Relaxed surfaces of AgSn2Se3 (P-3m1)

Miller indices refer to the conventional cell with roughly a = 4.1 Å, c = 10.0 Å. A slab's termination, or an adsorbate's site, needn't be the most stable one. Unless it was free, the lattice is the bulk crystal's, which may come from another functional.

A (01-12) slab (5 Ag, 15 Se and 10 Sn atoms), relaxed in r2SCAN+rVV10:
30
Lattice="4.0914 0 0 0 12.2143 0 0 0 26.0923" pbc="T T F"
Sn 2.046 6.204 7.128
Sn 2.046 1.812 7.302
Se 0 4.141 7.293
Se 0 8.422 7.41
Ag 2.046 10.232 7.472
Se 0 12.095 7.52
Se 2.046 6.245 9.937
Sn 0 4.013 10.032
Se 2.046 2.08 10.075
Sn 0 8.287 10.09
Ag 0 0.022 10.212
Se 2.046 10.214 10.341
Se 0 0.143 12.947
Ag 2.046 2.056 13.046
Sn 2.046 5.985 13.02
Se 0 8.163 13.046
Se 0 3.968 13.145
Sn 2.046 10.341 13.073
Se 2.046 6.112 15.751
Ag 0 4.089 15.881
Se 2.046 2.031 16.018
Sn 0 8.039 16.002
Sn 0 0.098 16.06
Se 2.046 10.081 16.155
Se 0 4.23 18.572
Ag 2.046 6.093 18.62
Se 0 7.903 18.682
Sn 2.046 2.3 18.79
Se 0 12.185 18.8
Sn 2.046 10.122 18.964

A (01-13) slab (10 Ag, 30 Se and 20 Sn atoms), relaxed in r2SCAN+rVV10:
60
Lattice="4.0914 0 0 0 29.118 0 0 0 26.5059" pbc="T T F"
Se 0 3.151 7.439
Sn 0 15.803 7.919
Sn 2.046 1.293 7.95
Se 2.046 13.978 8.06
Se 0 28.372 8.195
Ag 2.046 26.651 8.622
Ag 0 12.184 8.825
Se 0 24.794 8.811
Sn 2.046 22.582 8.936
Sn 0 8.183 8.994
Se 2.046 10.206 8.959
Se 0 20.442 9.364
Se 2.046 5.728 9.572
Sn 2.046 18.297 9.875
Sn 0 3.861 10.035
Se 2.046 1.895 10.593
Se 0 16.287 10.617
Ag 0 29.019 10.867
Ag 2.046 14.411 10.956
Se 0 12.581 11.537
Sn 0 25.164 11.481
Se 2.046 27.174 11.464
Se 0 8.293 11.733
Sn 2.046 10.62 11.684
Se 2.046 22.972 11.65
Sn 0 20.942 12.089
Sn 2.046 6.381 12.309
Se 2.046 18.975 12.55
Se 0 4.484 12.92
Ag 2.046 2.587 13.253
Ag 0 17.146 13.253
Se 0 0.69 13.586
Se 2.046 15.317 13.956
Sn 2.046 27.911 14.197
Sn 0 13.35 14.417
Sn 2.046 23.672 14.822
Se 0 25.999 14.773
Se 2.046 11.32 14.856
Se 2.046 7.118 15.042
Sn 0 9.128 15.025
Se 0 21.711 14.969
Ag 2.046 19.881 15.55
Ag 0 5.273 15.639
Se 2.046 3.279 15.913
Se 0 18.005 15.889
Sn 0 1.313 16.471
Sn 2.046 15.995 16.631
Se 2.046 28.564 16.934
Se 0 13.85 17.141
Se 2.046 24.086 17.547
Sn 0 26.109 17.512
Sn 2.046 11.71 17.57
Se 0 9.498 17.695
Ag 0 22.108 17.681
Ag 2.046 7.641 17.884
Se 0 5.92 18.311
Se 2.046 20.314 18.446
Sn 2.046 3.881 18.556
Sn 0 18.489 18.587
Se 0 2.023 19.067

A (10-11) slab (10 Ag, 30 Se and 20 Sn atoms), relaxed in r2SCAN+rVV10:
60
Lattice="8.1829 0 0 2.0457 10.5605 0 0 0 31.1603" pbc="T T F"
Se 6.035 0.509 7.196
Se 2.044 0.436 7.261
Se 8.215 3.985 7.479
Sn 8.129 1.557 8.271
Sn 4.026 2.014 8.48
Sn 6.224 5.515 8.713
Sn 2.061 5.723 8.836
Ag 8.12 9.215 8.957
Ag 4.073 9.201 9.109
Se 8.118 6.962 10.121
Se 8.124 0.13 10.499
Se 4.072 0.154 10.518
Se 2.062 3.676 10.633
Se 3.995 7.135 10.637
Se 6.097 3.625 10.657
Ag 6.116 8.063 12.12
Sn 2.067 1.141 12.242
Sn 6.084 1.08 12.221
Ag 2.046 8.123 12.153
Sn 4.081 4.772 12.279
Sn 8.178 4.767 12.325
Se 8.199 9.185 13.511
Se 4.124 9.342 13.72
Se 4.078 2.412 13.966
Se 8.152 2.501 14.006
Se 2.051 5.97 14.088
Se 6.111 5.983 14.064
Sn 2.062 10.298 15.464
Sn 6.136 10.321 15.477
Ag 4.1 6.978 15.6
Ag 8.174 7.01 15.56
Sn 2.029 3.69 15.697
Sn 6.138 3.667 15.683
Se 2.041 8.018 17.072
Se 6.163 8.005 17.096
Se 2.076 0.927 17.154
Se 6.151 1.016 17.195
Se 8.15 4.646 17.44
Se 4.075 4.803 17.649
Sn 4.096 9.221 18.835
Sn 4.145 2.348 18.939
Sn 8.161 2.286 18.918
Sn 8.193 9.216 18.881
Ag 2.046 5.865 19.008
Ag 6.158 5.925 19.041
Se 8.28 6.853 20.523
Se 2.03 10.312 20.527
Se 6.177 10.363 20.504
Se 6.157 3.274 20.642
Se 2.105 3.297 20.661
Se 4.156 7.026 21.04
Ag 8.201 4.787 22.051
Ag 4.155 4.773 22.203
Sn 2.03 8.265 22.325
Sn 6.05 8.473 22.447
Sn 6.202 1.413 22.68
Sn 2.1 1.871 22.889
Se 4.059 10.003 23.681
Se 8.185 2.992 23.9
Se 4.194 2.918 23.965

A (11-20) slab (6 Ag, 18 Se and 12 Sn atoms), relaxed in r2SCAN+rVV10:
36
Lattice="7.0866 0 0 0 9.9484 0 0 0 24.6286" pbc="T T F"
Sn 4.676 3.147 7.174
Se 0 4.974 7.248
Sn 2.41 6.801 7.174
Se 2.122 1.593 7.281
Se 4.965 8.355 7.281
Ag 0 0 7.522
Ag 3.543 0 8.951
Se 3.543 4.974 8.966
Sn 1.095 3.256 9.068
Sn 5.992 6.693 9.068
Se 5.818 1.729 9.234
Se 1.268 8.219 9.234
Se 2.234 1.588 11.245
Se 0 4.974 11.236
Se 4.853 8.361 11.245
Ag 0 0 11.415
Sn 4.68 3.185 11.405
Sn 2.406 6.763 11.405
Ag 3.543 0 13.214
Sn 1.137 3.185 13.224
Sn 5.95 6.763 13.224
Se 5.777 1.588 13.384
Se 3.543 4.974 13.392
Se 1.31 8.361 13.384
Se 2.275 1.729 15.395
Se 4.812 8.219 15.395
Sn 4.638 3.256 15.56
Sn 2.448 6.693 15.56
Ag 0 0 15.678
Se 0 4.974 15.663
Ag 3.543 0 17.106
Se 5.665 1.593 17.348
Se 1.421 8.355 17.348
Se 3.543 4.974 17.381
Sn 1.133 3.147 17.454
Sn 5.953 6.801 17.454
